Relaxed structures from a DFT study of the aqueous oxidation of the Si-Si bond of Si(SiH3)F2-SiH3 (a cluster model of silicon) by H2O2 with HCl; 3 further explicit waters, its parts already together, multistep oxidation

They can include metastable forms and fragments. Learned potentials proposed many of the starting structures.

The reactants' complex (1 Cl, 2 F, 15 H, 5 O and 3 Si atoms, singlet), relaxed in B3LYP-D4 in a continuum of water:
26
pbc="F F F"
F 1.416 -0.168 -0.088
Si 1.332 0.421 1.451
F 2.74 -0.192 2.039
Si 1.628 2.756 1.446
Si -0.362 -0.691 2.645
O 1.034 1.399 -2.451
O -0.388 1.199 -2.474
Cl -1.351 1.633 0.386
O 0.827 -2.636 -1.438
O -1.13 -1.32 -2.456
O -2.865 -0.915 -0.634
H 0.671 3.386 2.385
H 1.473 3.314 0.083
H 3.01 3.045 1.922
H -1.234 -1.464 1.73
H 0.285 -1.642 3.592
H -1.158 0.282 3.429
H 1.345 0.729 -1.808
H -0.696 1.473 -1.559
H -0.367 -1.884 -2.062
H -0.777 -0.378 -2.556
H 1.204 -1.999 -0.805
H -1.859 -1.24 -1.724
H 0.543 -3.393 -0.9
H -2.858 -1.595 0.059
H -2.463 -0.117 -0.212

The products' complex (1 Cl, 2 F, 15 H, 5 O and 3 Si atoms, singlet), relaxed in B3LYP-D4 in a continuum of water:
26
pbc="F F F"
F -0.875 -0.598 0.598
Si -1.809 0.127 -0.507
F -3.281 -0.373 -0.037
Si -1.448 -0.646 -2.68
Si -1.278 3.26 -0.469
O -1.815 1.712 -0.235
O 0.004 -2.211 2.84
Cl 1.238 1.038 -1.513
O 2.184 -1.283 1.797
O 2.153 -1.81 -0.71
O 1.828 1.241 1.525
H -2.682 -1.367 -3.098
H -0.315 -1.597 -2.713
H -1.234 0.494 -3.598
H -0.074 3.508 0.351
H -1.009 3.502 -1.902
H -2.375 4.149 -0.016
H 1.355 -1.688 2.23
H -0.666 -1.913 2.201
H 1.847 -0.935 -1.064
H 1.032 1.561 1.98
H 2.179 -1.571 0.807
H -0.062 -3.18 2.844
H 1.454 -2.438 -0.955
H 2.041 -0.262 1.769
H 1.606 1.277 0.559

An intermediate (1 Cl, 2 F, 15 H, 5 O and 3 Si atoms, singlet), relaxed in B3LYP-D4 in a continuum of water:
26
pbc="F F F"
F 1.062 -0.388 -1.501
Si 1.19 -1.225 -0.047
F 1.926 -2.538 -0.894
Si 3.157 -0.772 1.163
Si -0.571 -2.662 0.601
O 0.249 0.168 0.791
O 0.95 1.439 0.745
Cl -3.444 -0.079 -1.634
O -2.129 0.82 0.856
O -0.866 1.122 -2.508
O -0.446 3.05 -0.987
H 3.832 -2.051 1.516
H 4.117 0.014 0.337
H 2.923 -0.026 2.428
H -1.169 -3.284 -0.612
H -1.666 -2.041 1.391
H 0.017 -3.755 1.423
H -2.619 0.487 0.023
H 0.032 2.583 -0.259
H -0.162 0.49 -2.211
H -2.542 0.388 1.626
H -1.093 0.506 0.807
H 1.011 1.678 1.689
H -1.758 0.7 -2.264
H -0.741 1.982 -1.89
H -1.261 3.395 -0.589
